Relaxed surfaces of NiPt (I41/amd)

Miller indices refer to the conventional cell with roughly a = 3.7 Å, c = 7.7 Å. A slab's termination, or an adsorbate's site, needn't be the most stable one. Unless it was free, the lattice is the bulk crystal's, which may come from another functional.

A (112) slab (10 Ni and 10 Pt atoms, net moment 13.6 μB), relaxed in r2SCAN:
20
Lattice="4.631 0 0 0 5.2495 0 0 0 22.8698" pbc="T T F"
Ni 2.31 1.326 7.148
Pt 4.571 2.609 7.104
Pt 2.256 3.953 7.104
Ni 4.626 5.235 7.148
Pt 3.148 0.001 9.271
Pt 0.833 1.311 9.271
Ni 3.156 2.626 9.275
Ni 0.841 3.936 9.275
Ni 1.656 0.006 11.435
Ni 3.971 1.306 11.435
Pt 1.656 2.629 11.435
Pt 3.971 3.933 11.435
Pt 0.163 0.001 13.599
Pt 2.479 1.311 13.599
Ni 0.155 2.626 13.595
Ni 2.471 3.936 13.595
Ni 1.001 1.326 15.722
Ni 3.317 5.235 15.722
Pt 3.371 2.609 15.765
Pt 1.056 3.953 15.765

A (101) slab (8 Ni and 8 Pt atoms, net moment 10.4 μB), relaxed in r2SCAN:
16
Lattice="3.7119 0 0 -1.856 4.2429 0 0 0 26.7373" pbc="T T F"
Ni 1.856 1.712 7.299
Pt 0 3.38 7.945
Pt 0 0.851 8.742
Ni 1.856 2.645 9.637
Ni 1.856 0.123 10.481
Pt 0 1.81 11.269
Pt 1.856 3.523 12.12
Ni 1.856 1.001 12.959
Ni 0 2.705 13.779
Pt 0 0.183 14.618
Pt 1.856 1.896 15.468
Ni 0 3.583 16.257
Ni 0 1.062 17.101
Pt 1.856 2.855 17.996
Pt 1.856 0.327 18.793
Ni 0 1.994 19.438

A (213) slab (16 Ni and 16 Pt atoms, net moment 21.5 μB), relaxed in r2SCAN:
32
Lattice="4.631 0 0 1.4876 8.1657 0 0 0 24.9938" pbc="T T F"
Ni 2.332 1.397 7.341
Pt 4.583 2.591 7.559
Pt 2.274 3.872 7.822
Ni 4.632 5.06 8.183
Ni 2.303 6.307 8.514
Pt 4.595 7.533 8.717
Pt 0.796 0.613 9.134
Ni 3.169 1.93 9.582
Ni 0.862 3.225 9.919
Pt 3.149 4.518 10.276
Pt 5.458 5.794 10.582
Ni 3.161 7.038 10.93
Ni 3.977 0.126 11.272
Pt 1.665 1.37 11.596
Pt 3.981 2.639 11.97
Ni 1.647 3.912 12.316
Ni 3.98 5.187 12.678
Pt 1.647 6.46 13.024
Pt 3.962 7.729 13.397
Ni 0.163 0.808 13.721
Ni 2.466 2.061 14.063
Pt 4.8 3.305 14.412
Pt 2.478 4.581 14.718
Ni 4.765 5.874 15.075
Ni 2.458 7.169 15.412
Pt 3.343 0.321 15.86
Pt 1.032 1.566 16.277
Ni 3.324 2.792 16.48
Ni 0.995 4.039 16.811
Pt 3.354 5.227 17.171
Pt 5.675 6.508 17.435
Ni 3.295 7.701 17.653

A (111) slab (18 Ni and 18 Pt atoms, net moment 23.7 μB), relaxed in r2SCAN:
36
Lattice="5.2495 0 0 -2.6247 8.0696 0 0 0 24.7685" pbc="T T F"
Pt -0.031 7.936 7.245
Ni 2.606 7.967 7.237
Pt -1.38 5.757 7.749
Ni 1.284 5.795 7.765
Pt 0.043 3.603 8.343
Ni 2.63 3.631 8.381
Pt 3.94 1.445 8.831
Ni 1.313 1.419 8.928
Ni -0.007 7.249 9.629
Pt 2.612 7.264 9.603
Ni -1.305 4.999 10.209
Pt 1.33 4.992 10.213
Ni 0.007 2.745 10.814
Pt 2.633 2.729 10.824
Ni 3.937 0.52 11.441
Pt 1.319 0.508 11.49
Ni 2.623 6.343 12.074
Pt 0.009 6.352 12.081
Pt -1.321 4.141 12.688
Ni 1.314 4.151 12.695
Pt -0.006 1.916 13.279
Ni 2.624 1.904 13.328
Pt 1.304 7.765 13.945
Ni -1.319 7.748 13.955
Ni -0.008 5.494 14.559
Pt 2.607 5.502 14.555
Ni 3.944 3.245 15.14
Pt 1.325 3.23 15.166
Ni 0 1.005 15.841
Pt 2.622 0.979 15.938
Pt -1.355 6.89 16.425
Ni 1.307 6.862 16.387
Pt 0.068 4.736 17.02
Ni 2.653 4.698 17.003
Ni 1.331 2.527 17.532
Pt 3.968 2.558 17.524
